Relaxed surfaces of Sc2Ni2Hg (Cmmm)

Miller indices refer to the conventional cell with roughly a = 3.9 Å, b = 13.4 Å, c = 3.4 Å. A slab's termination, or an adsorbate's site, needn't be the most stable one. Unless it was free, the lattice is the bulk crystal's, which may come from another functional.

A (010) slab (2 Hg, 4 Ni and 4 Sc atoms), relaxed in RPBE with the first 5 atoms held:
10
Lattice="3.387 0 0 0 3.8554 0 0 0 26.8348" pbc="T T F"
Hg 1.694 1.928 6.198
Sc 0 0 8.21
Ni 1.694 1.928 8.956
Ni 1.694 0 10.417
Sc 0 1.928 11.193
Hg 1.694 0 13.142
Sc 0 1.928 15.082
Ni 1.694 0 15.889
Ni 1.694 1.928 17.384
Sc 0 0 18.047

A (010) slab with H added as an adsorbate (1 H, 8 Hg, 16 Ni and 16 Sc atoms), relaxed in RPBE with the first 20 atoms held:
41
Lattice="0 7.7108 0 -6.7741 -3.8554 0 0 0 26.8348" pbc="T T F"
Hg -5.081 -1.928 6.198
Hg -5.081 1.928 6.198
Hg -1.694 1.928 6.198
Hg -1.694 5.783 6.198
Sc -3.387 0 8.21
Sc 0 0 8.21
Sc -3.387 3.855 8.21
Sc 0 3.855 8.21
Ni -5.081 -1.928 8.956
Ni -5.081 1.928 8.956
Ni -1.694 1.928 8.956
Ni -1.694 5.783 8.956
Ni -5.081 0 10.417
Ni -1.694 0 10.417
Ni -5.081 3.855 10.417
Ni -1.694 3.855 10.417
Sc -3.387 -1.928 11.193
Sc -3.387 1.928 11.193
Sc 0 1.928 11.193
Sc 0 5.783 11.193
Hg -5.081 0.007 13.139
Hg -1.694 0 13.133
Hg -5.081 3.856 13.131
Hg -1.693 3.856 13.133
Sc -6.763 -1.921 15.06
Sc -3.398 -1.921 15.06
Sc -6.767 1.925 15.056
Sc -3.395 1.925 15.056
Ni -5.081 -0.058 15.891
Ni -1.679 0.005 15.87
Ni -5.081 3.882 15.863
Ni -1.708 3.861 15.87
Ni -5.081 1.922 17.331
Ni -1.691 1.934 17.356
Ni -1.697 5.79 17.356
Ni -5.081 -1.898 17.498
Sc -3.369 0.032 18.011
Sc -6.75 3.862 18.022
Sc -3.411 3.862 18.022
Sc -0.018 3.887 18.011
H -5.081 -2.576 18.95

A (010) slab with H added as an adsorbate (1 H, 8 Hg, 16 Ni and 16 Sc atoms), relaxed in RPBE with the first 20 atoms held:
41
Lattice="0 7.7108 0 -6.7741 -3.8554 0 0 0 26.8348" pbc="T T F"
Hg -5.081 -1.928 6.198
Hg -5.081 1.928 6.198
Hg -1.694 1.928 6.198
Hg -1.694 5.783 6.198
Sc -3.387 0 8.21
Sc 0 0 8.21
Sc -3.387 3.855 8.21
Sc 0 3.855 8.21
Ni -5.081 -1.928 8.956
Ni -5.081 1.928 8.956
Ni -1.694 1.928 8.956
Ni -1.694 5.783 8.956
Ni -5.081 0 10.417
Ni -1.694 0 10.417
Ni -5.081 3.855 10.417
Ni -1.694 3.855 10.417
Sc -3.387 -1.928 11.193
Sc -3.387 1.928 11.193
Sc 0 1.928 11.193
Sc 0 5.783 11.193
Hg -5.081 0.004 13.134
Hg -1.694 0 13.135
Hg -5.081 3.851 13.134
Hg -1.694 3.855 13.135
Sc -6.768 -1.928 15.059
Sc -3.393 -1.928 15.059
Sc -6.764 1.928 15.063
Sc -3.397 1.928 15.063
Ni -5.081 -0.032 15.869
Ni -1.694 0 15.878
Ni -5.081 3.887 15.869
Ni -1.694 3.855 15.878
Ni -5.081 1.928 17.347
Ni -1.728 1.928 17.364
Ni -1.659 5.783 17.364
Ni -5.081 -1.928 17.466
Sc -6.768 -3.836 18.022
Sc -6.768 -0.019 18.022
Sc -3.393 -0.019 18.022
Sc -3.393 3.875 18.022
H -5.081 -1.928 19.036

A (010) slab with CO added as an adsorbate (1 C, 8 Hg, 16 Ni, 1 O and 16 Sc atoms), relaxed in RPBE with the first 20 atoms held:
42
Lattice="0 7.7108 0 -6.7741 -3.8554 0 0 0 26.8348" pbc="T T F"
Hg -5.081 -1.928 6.198
Hg -5.081 1.928 6.198
Hg -1.694 1.928 6.198
Hg -1.694 5.783 6.198
Sc -3.387 0 8.21
Sc 0 0 8.21
Sc -3.387 3.855 8.21
Sc 0 3.855 8.21
Ni -5.081 -1.928 8.956
Ni -5.081 1.928 8.956
Ni -1.694 1.928 8.956
Ni -1.694 5.783 8.956
Ni -5.081 0 10.417
Ni -1.694 0 10.417
Ni -5.081 3.855 10.417
Ni -1.694 3.855 10.417
Sc -3.387 -1.928 11.193
Sc -3.387 1.928 11.193
Sc 0 1.928 11.193
Sc 0 5.783 11.193
Hg -5.085 0.002 13.13
Hg -5.086 3.85 13.111
Hg -1.699 0.004 13.161
Hg -1.69 3.857 13.16
Sc -0.051 1.931 15.044
Sc -3.341 5.781 15.041
Sc -3.373 1.93 15.096
Sc -0.035 5.796 15.101
Ni -5.095 0.091 15.826
Ni -5.084 3.767 15.782
Ni -1.73 0 15.984
Ni -1.666 3.851 15.975
Ni -5.053 -1.95 16.978
Ni -1.917 1.924 17.417
Ni -5.109 1.953 17.361
Ni -1.552 5.778 17.43
Sc -6.694 -3.645 18.145
Sc -3.495 3.992 18.113
Sc -6.689 -0.187 18.234
Sc -3.534 -0.159 18.218
C -5.226 -2.009 18.879
O -5.078 -0.806 19.563

A (010) slab with CO added as an adsorbate (1 C, 8 Hg, 16 Ni, 1 O and 16 Sc atoms), relaxed in RPBE with the first 20 atoms held:
42
Lattice="0 7.7108 0 -6.7741 -3.8554 0 0 0 26.8348" pbc="T T F"
Hg -5.081 -1.928 6.198
Hg -5.081 1.928 6.198
Hg -1.694 1.928 6.198
Hg -1.694 5.783 6.198
Sc -3.387 0 8.21
Sc 0 0 8.21
Sc -3.387 3.855 8.21
Sc 0 3.855 8.21
Ni -5.081 -1.928 8.956
Ni -5.081 1.928 8.956
Ni -1.694 1.928 8.956
Ni -1.694 5.783 8.956
Ni -5.081 0 10.417
Ni -1.694 0 10.417
Ni -5.081 3.855 10.417
Ni -1.694 3.855 10.417
Sc -3.387 -1.928 11.193
Sc -3.387 1.928 11.193
Sc 0 1.928 11.193
Sc 0 5.783 11.193
Hg -5.086 0.014 13.142
Hg -1.692 -0.008 13.13
Hg -5.083 3.848 13.13
Hg -1.688 3.869 13.142
Sc -3.409 -1.927 15.046
Sc -3.365 1.929 15.046
Sc 0 1.915 15.007
Sc 0 5.792 15.076
Ni -5.077 -0.019 15.911
Ni -1.723 0.028 15.867
Ni -1.697 3.836 15.911
Ni -5.051 3.883 15.867
Ni -4.93 1.945 17.32
Ni -1.844 5.801 17.32
Ni -5.346 -1.911 17.436
Ni -1.428 1.945 17.436
Sc -3.377 0.02 18.014
Sc -3.397 3.876 18.014
Sc 0 7.501 18.052
Sc 0 4.198 18.198
C 0 1.918 18.813
O 0 2.821 19.753

A (010) slab with CO added as an adsorbate (1 C, 8 Hg, 16 Ni, 1 O and 16 Sc atoms), relaxed in RPBE with the first 20 atoms held:
42
Lattice="0 7.7108 0 -6.7741 -3.8554 0 0 0 26.8348" pbc="T T F"
Hg -5.081 -1.928 6.198
Hg -5.081 1.928 6.198
Hg -1.694 1.928 6.198
Hg -1.694 5.783 6.198
Sc -3.387 0 8.21
Sc 0 0 8.21
Sc -3.387 3.855 8.21
Sc 0 3.855 8.21
Ni -5.081 -1.928 8.956
Ni -5.081 1.928 8.956
Ni -1.694 1.928 8.956
Ni -1.694 5.783 8.956
Ni -5.081 0 10.417
Ni -1.694 0 10.417
Ni -5.081 3.855 10.417
Ni -1.694 3.855 10.417
Sc -3.387 -1.928 11.193
Sc -3.387 1.928 11.193
Sc 0 1.928 11.193
Sc 0 5.783 11.193
Hg -5.081 0.01 13.146
Hg -1.694 0.001 13.127
Hg -5.081 3.847 13.146
Hg -1.694 3.856 13.127
Sc -6.753 -1.927 15.058
Sc -3.411 -1.927 15.058
Sc -3.378 1.928 15.05
Sc -0.011 5.784 15.05
Ni -5.081 -0.065 15.917
Ni -1.696 0 15.852
Ni -5.081 3.922 15.916
Ni -1.695 3.857 15.852
Ni -5.081 1.929 17.298
Ni -1.61 1.929 17.336
Ni -1.781 5.784 17.337
Ni -5.083 -1.928 17.606
Sc -3.358 0.093 18.004
Sc -3.357 3.765 18.003
Sc -0.033 3.95 18.003
Sc -0.033 7.619 18.002
C -5.087 -1.928 19.36
O -5.09 -1.926 20.552

A (010) slab (8 Hg, 16 Ni and 16 Sc atoms), relaxed in RPBE with the first 20 atoms held:
40
Lattice="0 7.7108 0 -6.7741 -3.8554 0 0 0 26.8348" pbc="T T F"
Hg -5.081 -1.928 6.198
Hg -5.081 1.928 6.198
Hg -1.694 1.928 6.198
Hg -1.694 5.783 6.198
Sc -3.387 0 8.21
Sc 0 0 8.21
Sc -3.387 3.855 8.21
Sc 0 3.855 8.21
Ni -5.081 -1.928 8.956
Ni -5.081 1.928 8.956
Ni -1.694 1.928 8.956
Ni -1.694 5.783 8.956
Ni -5.081 0 10.417
Ni -1.694 0 10.417
Ni -5.081 3.855 10.417
Ni -1.694 3.855 10.417
Sc -3.387 -1.928 11.193
Sc -3.387 1.928 11.193
Sc 0 1.928 11.193
Sc 0 5.783 11.193
Hg -5.081 -0.001 13.137
Hg -1.694 0 13.136
Hg -5.08 3.855 13.136
Hg -1.694 3.855 13.136
Sc -3.387 -1.928 15.073
Sc -3.387 1.927 15.071
Sc -0.001 1.927 15.071
Sc -0.002 5.782 15.07
Ni -5.082 0.002 15.882
Ni -1.693 0.001 15.88
Ni -5.082 3.851 15.881
Ni -1.693 3.851 15.88
Ni -5.077 -1.93 17.368
Ni -5.086 1.926 17.381
Ni -1.687 1.926 17.382
Ni -1.701 5.782 17.373
Sc -3.386 0.007 18.034
Sc -3.386 3.846 18.033
Sc -0.002 3.857 18.036
Sc -0.002 7.707 18.035
